Relaxed point defects in Ca2Rh3Sn5 (Cmc21)

Each is one defect in a periodic cell, named by the atoms that it adds and removes. Nearby atoms may have rearranged, and its site needn't be the most stable one. Unless it was free, the lattice is the bulk crystal's, which may come from another functional.

One Rh vacancy (Ca16Rh23Sn40), relaxed in r2SCAN:
79
Lattice="2.234 -13.2295 0 6.7019 13.2295 7.1897 -6.7019 -13.2295 7.1897" pbc="T T T"
Sn 2.23 -7.693 1.712
Rh 0.021 -2.798 1.745
Rh 2.237 1.338 1.991
Rh 0.015 -11.869 2.053
Sn 0.013 -5.432 2.289
Sn 2.249 -10.637 2.642
Sn 2.235 -3.328 3.462
Sn 0.014 -16.443 3.559
Ca 0.055 -0.59 3.577
Ca 4.413 -0.588 3.575
Ca 0.007 -8.647 3.784
Ca 4.46 -8.565 3.771
Rh 2.235 -5.992 3.833
Rh -2.198 -5.907 3.854
Sn 2.237 1.457 4.702
Sn 0.021 -11.971 4.791
Sn -2.209 -18.781 5.342
Rh -2.222 -10.443 5.344
Rh 2.22 -10.42 5.347
Sn 4.442 -5.543 5.349
Rh 4.485 2.823 5.35
Sn 0.027 -5.557 5.351
Rh -4.473 -14.603 5.62
Rh 0.091 -14.606 5.649
Rh 6.61 -1.37 5.646
Sn -2.219 -7.814 5.904
Sn 2.231 -7.815 5.926
Sn 4.459 5.436 5.907
Sn -2.194 -15.777 6.247
Sn 0.126 -2.538 6.246
Sn 4.338 -2.532 6.246
Sn -4.468 -10.024 7.123
Ca -4.478 -25.858 7.163
Ca -2.223 -12.627 7.167
Ca 2.227 -12.61 7.2
Sn -0.008 -10.009 7.161
Ca 4.475 0.62 7.201
Sn 2.24 3.237 7.172
Sn 6.704 3.221 7.161
Ca -4.472 -17.807 7.305
Rh -2.238 -20.553 7.412
Ca -2.218 -4.571 7.373
Rh 6.696 5.919 7.431
Ca 4.45 8.661 7.381
Rh 0.005 -7.31 7.46
Rh 4.464 -7.295 7.454
Ca 2.233 -4.655 7.453
Sn -4.466 -14.507 8.341
Sn -0.008 -14.501 8.389
Sn 6.709 -1.274 8.389
Sn 2.231 -1.317 8.452
Rh -2.256 -16.03 8.932
Sn -2.237 -7.663 8.932
Rh -0.017 -2.803 8.932
Rh 4.478 -2.799 8.932
Sn 4.467 5.561 8.945
Sn 2.241 -7.686 8.967
Rh -0.013 -11.862 9.243
Rh 2.236 1.332 9.165
Sn -2.252 -18.664 9.466
Sn -0.022 -5.422 9.518
Sn 4.491 -5.419 9.523
Sn -2.247 -10.629 9.839
Sn 2.246 -10.666 9.852
Sn 4.462 2.56 9.856
Sn -0.017 -16.436 10.746
Sn 2.238 -3.228 10.8
Ca -0.033 -0.606 10.787
Ca 4.499 -0.61 10.79
Ca -0.011 -8.644 10.977
Ca 4.481 -8.647 10.985
Rh -2.269 -5.901 11.031
Rh 2.234 -5.903 11.043
Sn 2.234 1.256 11.94
Sn -0.025 -11.965 11.982
Rh 2.229 -10.444 12.525
Sn -0.029 -5.549 12.533
Sn 2.226 -7.815 13.069
Sn -0.047 -2.549 13.438
